Relaxed structures from a DFT study of the reaction RhF6* → RhF5* + F* on Al/Rh-terminated RhAl(110) precovered with 11.9 H per nm²

They can include metastable forms and reference structures, such as a clean host or a free molecule. Learned potentials proposed many of the starting structures, and made any amorphous part.

A slab (Al32H12Rh32), relaxed in rev-vdW-DF2 with the first 32 atoms held:
76
Lattice="10.3569 0 0 -3.4523 9.7646 0 0 0 25" pbc="T T F"
Rh 0.863 1.221 6
Al 3.452 1.221 6
Rh 6.042 1.221 6
Al 8.631 1.221 6
Al 0 3.662 6
Rh 2.589 3.662 6
Al 5.178 3.662 6
Rh 7.768 3.662 6
Rh -0.863 6.103 6
Al 1.726 6.103 6
Rh 4.315 6.103 6
Al 6.905 6.103 6
Al -1.726 8.544 6
Rh 0.863 8.544 6
Al 3.452 8.544 6
Rh 6.042 8.544 6
Al 0 0 8.114
Rh 2.589 0 8.114
Al 5.178 0 8.114
Rh 7.768 0 8.114
Rh -0.863 2.441 8.114
Al 1.726 2.441 8.114
Rh 4.315 2.441 8.114
Al 6.905 2.441 8.114
Al -1.726 4.882 8.114
Rh 0.863 4.882 8.114
Al 3.452 4.882 8.114
Rh 6.042 4.882 8.114
Rh -2.589 7.324 8.114
Al 0 7.324 8.114
Rh 2.589 7.324 8.114
Al 5.179 7.324 8.114
Rh 0.871 1.212 10.221
Al 3.453 1.216 10.226
Rh 6.043 1.214 10.234
Al 8.634 1.233 10.243
Rh 2.623 3.639 10.21
Al 0.004 3.678 10.221
Al 5.178 3.656 10.212
Rh 7.74 3.682 10.207
Rh -0.897 6.125 10.21
Al 1.722 6.087 10.221
Rh 4.343 6.082 10.207
Al 6.905 6.109 10.212
Al -1.727 8.549 10.227
Al 3.449 8.532 10.243
Rh 0.855 8.553 10.221
Rh 6.04 8.551 10.234
Rh 0.863 4.882 12.217
Rh 2.589 0 12.349
Rh 4.319 2.45 12.331
Al 6.938 2.446 12.342
Rh -0.808 2.497 12.269
Rh 6.042 4.882 12.315
Rh 2.534 7.267 12.269
Al 5.145 7.319 12.342
Rh 7.764 7.315 12.331
Al -0.003 0.03 12.382
Rh 7.768 0 12.367
Al 1.714 2.466 12.381
Al -1.705 4.868 12.387
Al 3.431 4.897 12.387
Al 0.012 7.298 12.381
Al 1.729 9.735 12.382
H 6.71 0.112 13.626
H 1.71 0.559 13.609
H 5.188 1.909 13.598
H 3.465 3.075 13.585
H -1.121 3.438 13.625
H 6.887 4.259 13.57
H 5.196 5.505 13.57
H 2.848 6.326 13.625
H -1.739 6.69 13.585
H 6.895 7.855 13.597
H 0.016 9.205 13.609
H 5.373 9.654 13.625
